Relaxed structures from a DFT study of acac adsorbed on Al/Ni-terminated NiAl(110)

They can include metastable forms and reference structures, such as a clean host or a free molecule. Learned potentials proposed many of the starting structures, and made any amorphous part.

A slab (Al32C5H7Ni32O2), relaxed in rev-vdW-DF2 with the first 32 atoms held:
78
Lattice="9.9787 0 0 -3.3262 9.408 0 0 0 25" pbc="T T F"
Ni 0 0 6
Al 2.495 0 6
Ni 4.989 0 6
Al 7.484 0 6
Al -0.832 2.352 6
Ni 1.663 2.352 6
Al 4.158 2.352 6
Ni 6.652 2.352 6
Ni -1.663 4.704 6
Al 0.832 4.704 6
Ni 3.326 4.704 6
Al 5.821 4.704 6
Al -2.495 7.056 6
Ni 0 7.056 6
Al 2.495 7.056 6
Ni 4.989 7.056 6
Al 0.832 1.176 8.037
Ni 3.326 1.176 8.037
Al 5.821 1.176 8.037
Ni 8.316 1.176 8.037
Ni 0 3.528 8.037
Al 2.495 3.528 8.037
Ni 4.989 3.528 8.037
Al 7.484 3.528 8.037
Al -0.832 5.88 8.037
Ni 1.663 5.88 8.037
Al 4.158 5.88 8.037
Ni 6.653 5.88 8.037
Ni -1.663 8.232 8.037
Al 0.832 8.232 8.037
Ni 3.326 8.232 8.037
Al 5.821 8.232 8.037
Al 4.158 2.356 10.049
Ni 6.652 2.353 10.014
Al 9.146 2.35 10.05
Al 0.833 4.706 10.05
Al 5.822 4.71 10.042
Ni 8.307 4.71 10.016
Ni -0.001 7.056 10.014
Al 2.497 7.059 10.042
Ni 4.988 7.057 10.016
Al 7.479 7.053 10.042
Al -0.835 9.407 10.049
Ni 1.673 9.402 10.011
Al 4.156 9.405 10.042
Ni 0.01 0.015 10.065
Ni 1.663 2.352 10.138
Ni 3.315 4.69 10.065
Ni 3.339 1.168 11.927
Ni 8.294 1.168 11.95
Ni -0.017 3.54 11.937
Ni 5.01 3.545 11.948
Ni 1.664 5.904 11.95
Ni -1.672 8.207 11.948
Ni 6.655 5.878 11.975
Ni 3.317 8.239 11.971
Al 5.811 1.184 12.149
Al 4.163 5.897 12.137
Al 0.821 8.239 12.149
Al 5.807 8.221 12.137
Al 7.487 3.524 12.152
Al -0.826 5.879 12.152
Al 0.811 1.168 12.371
Al 2.495 3.551 12.37
O 0.895 1.161 14.2
O 2.53 3.481 14.2
C 1.593 0.871 15.239
C 3.035 2.922 15.242
H 4.993 3.723 15.189
H -1.819 8.167 15.178
C 2.614 1.686 15.752
C 4.149 3.676 15.902
C -2.061 8.973 15.895
H 3.837 4.715 16.083
H -3.145 8.912 16.078
H 3.116 1.332 16.652
H 4.485 3.213 16.837
H -1.511 8.811 16.829

A slab (Al32C5H7Ni32O2), relaxed in rev-vdW-DF2 with the first 32 atoms held:
78
Lattice="9.9787 0 0 -3.3262 9.408 0 0 0 25" pbc="T T F"
Ni 0 0 6
Al 2.495 0 6
Ni 4.989 0 6
Al 7.484 0 6
Al -0.832 2.352 6
Ni 1.663 2.352 6
Al 4.158 2.352 6
Ni 6.652 2.352 6
Ni -1.663 4.704 6
Al 0.832 4.704 6
Ni 3.326 4.704 6
Al 5.821 4.704 6
Al -2.495 7.056 6
Ni 0 7.056 6
Al 2.495 7.056 6
Ni 4.989 7.056 6
Al 0.832 1.176 8.037
Ni 3.326 1.176 8.037
Al 5.821 1.176 8.037
Ni 8.316 1.176 8.037
Ni 0 3.528 8.037
Al 2.495 3.528 8.037
Ni 4.989 3.528 8.037
Al 7.484 3.528 8.037
Al -0.832 5.88 8.037
Ni 1.663 5.88 8.037
Al 4.158 5.88 8.037
Ni 6.653 5.88 8.037
Ni -1.663 8.232 8.037
Al 0.832 8.232 8.037
Ni 3.326 8.232 8.037
Al 5.821 8.232 8.037
Ni 1.628 2.366 10.001
Al 4.136 2.368 9.988
Ni 3.301 4.732 10.001
Al 5.83 4.691 10.013
Al -2.436 7.013 10.041
Ni 5.019 7.052 10.026
Ni -3.313 9.38 10.024
Al -0.817 9.402 10.012
Ni 5.022 0.037 10.146
Ni 6.629 2.308 10.145
Al 9.119 2.308 10.093
Ni 8.311 4.648 10.06
Al 0.818 4.713 10.055
Ni 0.05 7.078 10.059
Al 2.527 7.098 10.095
Al 4.16 9.404 10.094
Ni 3.254 1.26 11.861
Ni 4.888 3.567 11.863
Ni -0.02 3.523 11.973
Ni 6.698 5.769 11.962
Ni 1.66 5.899 11.973
Ni -1.547 8.224 11.96
Ni 8.557 0.97 12.089
Al 0.913 1.158 12.138
Al 4.201 5.807 12.137
Ni 3.599 8.075 12.098
Al 6.034 8.08 12.074
Al 7.441 3.455 12.242
Al 2.456 3.555 12.155
Al -0.807 5.861 12.185
Al 0.878 8.294 12.236
Al 5.597 1.329 12.394
O 6.839 2.135 13.605
O 1.909 9.3 13.607
C 7.93 1.28 13.941
C 3.069 8.547 13.95
C 4.316 9.271 14.031
H 5.101 8.711 14.552
H -0.818 2.874 14.733
H 1.963 6.854 14.721
C 8.81 1.871 15.018
C 2.792 7.514 15.016
H -0.286 1.24 15.193
H 3.677 6.886 15.193
H 8.236 1.949 15.959
H 2.522 8.023 15.96

A slab (Al32C5H7Ni32O2), relaxed in rev-vdW-DF2 with the first 32 atoms held:
78
Lattice="9.9787 0 0 -3.3262 9.408 0 0 0 25" pbc="T T F"
Ni 0 0 6
Al 2.495 0 6
Ni 4.989 0 6
Al 7.484 0 6
Al -0.832 2.352 6
Ni 1.663 2.352 6
Al 4.158 2.352 6
Ni 6.652 2.352 6
Ni -1.663 4.704 6
Al 0.832 4.704 6
Ni 3.326 4.704 6
Al 5.821 4.704 6
Al -2.495 7.056 6
Ni 0 7.056 6
Al 2.495 7.056 6
Ni 4.989 7.056 6
Al 0.832 1.176 8.037
Ni 3.326 1.176 8.037
Al 5.821 1.176 8.037
Ni 8.316 1.176 8.037
Ni 0 3.528 8.037
Al 2.495 3.528 8.037
Ni 4.989 3.528 8.037
Al 7.484 3.528 8.037
Al -0.832 5.88 8.037
Ni 1.663 5.88 8.037
Al 4.158 5.88 8.037
Ni 6.653 5.88 8.037
Ni -1.663 8.232 8.037
Al 0.832 8.232 8.037
Ni 3.326 8.232 8.037
Al 5.821 8.232 8.037
Ni 4.998 0.015 10.021
Al 4.133 2.361 10.016
Ni 6.63 2.381 10.024
Ni 3.309 4.719 10.032
Al -2.48 7.04 9.995
Ni 0.043 7.039 9.99
Al 2.507 7.064 10.042
Ni 4.991 7.103 10.038
Al -0.815 9.397 10.025
Al 7.49 0.028 10.079
Ni 1.621 2.332 10.081
Al 9.145 2.348 10.086
Al 0.809 4.671 10.096
Al 5.8 4.732 10.062
Ni -3.323 9.398 10.081
Ni 8.284 4.635 10.16
Ni 3.327 1.181 11.948
Ni 4.888 3.544 11.936
Ni 6.658 5.997 11.938
Ni -1.587 8.139 11.87
Ni 8.081 1.396 12.021
Ni 1.701 5.911 11.972
Ni 3.316 8.226 11.97
Al 5.733 1.202 12.142
Al 2.479 3.545 12.14
Al -0.782 5.884 12.082
Al 0.928 1.073 12.166
Ni 0.009 3.44 12.154
Al 4.176 5.912 12.179
Al 0.843 8.237 12.159
Al 5.837 8.297 12.245
Al 7.263 3.639 12.391
O 9.818 0.23 13.49
C 8.845 1.28 13.83
C -0.33 2.519 14.093
O 7.739 3.952 14.137
C -0.951 3.75 14.387
H 0.626 2.352 14.614
H 4.146 9.296 14.768
C 7.988 0.833 14.997
H -0.558 5.792 14.977
H 7.23 1.597 15.226
H 0.8 4.659 15.285
C -0.292 4.766 15.275
H 8.622 0.685 15.892
H -0.678 4.619 16.299

A slab (Al32C5H7Ni32O2), relaxed in rev-vdW-DF2 with the first 32 atoms held:
78
Lattice="9.9787 0 0 -3.3262 9.408 0 0 0 25" pbc="T T F"
Ni 0 0 6
Al 2.495 0 6
Ni 4.989 0 6
Al 7.484 0 6
Al -0.832 2.352 6
Ni 1.663 2.352 6
Al 4.158 2.352 6
Ni 6.652 2.352 6
Ni -1.663 4.704 6
Al 0.832 4.704 6
Ni 3.326 4.704 6
Al 5.821 4.704 6
Al -2.495 7.056 6
Ni 0 7.056 6
Al 2.495 7.056 6
Ni 4.989 7.056 6
Al 0.832 1.176 8.037
Ni 3.326 1.176 8.037
Al 5.821 1.176 8.037
Ni 8.316 1.176 8.037
Ni 0 3.528 8.037
Al 2.495 3.528 8.037
Ni 4.989 3.528 8.037
Al 7.484 3.528 8.037
Al -0.832 5.88 8.037
Ni 1.663 5.88 8.037
Al 4.158 5.88 8.037
Ni 6.653 5.88 8.037
Ni -1.663 8.232 8.037
Al 0.832 8.232 8.037
Ni 3.326 8.232 8.037
Al 5.821 8.232 8.037
Al 2.495 0.004 10.049
Ni 4.989 0.001 10.014
Al -0.83 2.353 10.05
Al 4.159 2.358 10.042
Ni 6.644 2.358 10.016
Al 0.834 4.706 10.043
Ni 3.325 4.705 10.016
Al 5.815 4.701 10.042
Ni 8.314 4.704 10.014
Ni 0.009 7.049 10.011
Al 2.493 7.053 10.043
Al 7.48 7.054 10.048
Al 4.157 9.407 10.05
Ni 0 0 10.137
Ni 1.652 2.337 10.065
Ni 5 7.072 10.065
Ni 3.346 1.192 11.947
Ni 8.299 1.188 11.938
Ni 6.644 5.856 11.947
Ni -1.651 8.223 11.927
Ni 3.305 8.225 11.95
Ni 0 3.55 11.95
Ni 4.992 3.526 11.975
Ni 1.654 5.887 11.971
Al 2.499 3.545 12.137
Al -0.842 5.887 12.148
Al 4.144 5.87 12.137
Al 0.821 8.24 12.148
Al 5.824 1.172 12.152
Al 7.489 3.527 12.152
Al 0.832 1.199 12.374
Al 5.8 8.225 12.374
O 0.868 1.117 14.205
O 5.879 8.207 14.206
H 3.367 1.312 15.122
H 6.519 5.788 15.134
C 1.402 0.535 15.221
C 6.603 7.899 15.224
C -2.337 8.7 15.721
C 2.542 1.267 15.859
C 6.288 6.584 15.867
H 2.249 2.308 16.061
H 5.207 6.518 16.066
H -1.814 8.329 16.602
H 2.899 0.788 16.779
H 6.854 6.409 16.789

A slab (Al32C5H7Ni32O2), relaxed in rev-vdW-DF2 with the first 32 atoms held:
78
Lattice="9.9787 0 0 -3.3262 9.408 0 0 0 25" pbc="T T F"
Ni 0 0 6
Al 2.495 0 6
Ni 4.989 0 6
Al 7.484 0 6
Al -0.832 2.352 6
Ni 1.663 2.352 6
Al 4.158 2.352 6
Ni 6.652 2.352 6
Ni -1.663 4.704 6
Al 0.832 4.704 6
Ni 3.326 4.704 6
Al 5.821 4.704 6
Al -2.495 7.056 6
Ni 0 7.056 6
Al 2.495 7.056 6
Ni 4.989 7.056 6
Al 0.832 1.176 8.037
Ni 3.326 1.176 8.037
Al 5.821 1.176 8.037
Ni 8.316 1.176 8.037
Ni 0 3.528 8.037
Al 2.495 3.528 8.037
Ni 4.989 3.528 8.037
Al 7.484 3.528 8.037
Al -0.832 5.88 8.037
Ni 1.663 5.88 8.037
Al 4.158 5.88 8.037
Ni 6.653 5.88 8.037
Ni -1.663 8.232 8.037
Al 0.832 8.232 8.037
Ni 3.326 8.232 8.037
Al 5.821 8.232 8.037
Al 2.479 0.005 10.042
Ni 9.966 0.009 10.04
Al 4.146 2.326 10.019
Ni 1.66 2.369 10.02
Al 0.845 4.732 10.018
Ni 3.331 4.689 10.018
Ni 4.999 7.045 10.036
Ni 0.014 7.08 10.002
Al 2.508 7.051 10.042
Ni 1.645 9.383 10
Al 9.135 2.345 10.098
Ni 6.669 2.372 10.134
Al 5.836 4.71 10.093
Ni 8.303 4.686 10.141
Al -2.488 7.06 10.059
Al 4.148 9.401 10.055
Ni 4.929 3.44 11.919
Ni 0.069 3.626 11.921
Ni 8.303 1.041 12.02
Ni 3.294 1.16 11.974
Ni 1.695 5.898 11.974
Ni 6.656 5.997 12.025
Ni 3.307 8.199 11.986
Ni -1.648 8.264 11.985
Al 5.747 1.112 12.083
Al 0.839 1.199 12.121
Al -0.759 5.948 12.098
Al 4.148 5.858 12.117
Al 5.821 8.226 12.15
Al 2.499 3.53 12.176
Al 0.831 8.233 12.17
Al 7.501 3.521 12.326
O 7.908 2.279 13.727
O 7.079 4.746 13.732
C 7.666 2.269 15.007
C 6.854 4.594 15.006
H 7.383 0.179 15.252
H 5.257 5.961 15.296
H 9.034 0.732 15.542
H 6.864 6.672 15.471
C 7.976 0.992 15.709
C 7.136 3.389 15.659
C 6.267 5.774 15.702
H 6.945 3.323 16.729
H 7.77 1.046 16.784
H 6.202 5.628 16.786
